Relaxed structures from a DFT study of gaseous Mo(CO)3(PH3); name: tricarbonyl(phosphine)molybdenum

They can include metastable forms and fragments. An ion may have rearranged or come apart. Learned potentials proposed many of the starting structures.

The neutral form of Mo(CO)3(PH3) (3 C, 3 H, 1 Mo, 3 O and 1 P atoms, singlet), relaxed in ωB97X-D3(BJ):
11
pbc="F F F"
Mo -0.577 -0.611 0.499
C 1.142 -0.03 1.09
O 2.175 0.353 1.437
C -0.959 1.238 0.215
O -1.156 2.363 0.046
C -1.205 -0.36 2.378
O -1.51 -0.127 3.457
P 0.309 -0.726 -1.795
H 1.186 -1.743 -2.232
H -0.516 -0.73 -2.942
H 1.111 0.373 -2.152

The cation of Mo(CO)3(PH3) (3 C, 3 H, 1 Mo, 3 O and 1 P atoms, charge +1, doublet), relaxed in ωB97X-D3(BJ):
11
pbc="F F F"
Mo -0.595 -0.513 0.458
C 1.127 -0.003 1.244
O 2.115 0.332 1.691
C -0.682 1.426 0.156
O -0.682 2.546 -0.028
C -1.276 -0.454 2.441
O -1.593 -0.384 3.519
P 0.224 -0.7 -1.919
H 1.278 -1.603 -2.141
H -0.67 -1.11 -2.923
H 0.753 0.462 -2.499

The anion of Mo(CO)3(PH3) (3 C, 3 H, 1 Mo, 3 O and 1 P atoms, charge -1, doublet), relaxed in ωB97X-D3(BJ):
11
pbc="F F F"
Mo -0.532 -0.519 0.492
C 1.181 0.071 1.083
O 2.231 0.441 1.443
C -0.867 1.344 0.263
O -1.063 2.489 0.123
C -1.244 -0.475 2.349
O -1.593 -0.337 3.448
P 0.264 -0.73 -1.773
H 1.122 -1.778 -2.197
H -0.576 -0.809 -2.916
H 1.078 0.304 -2.313
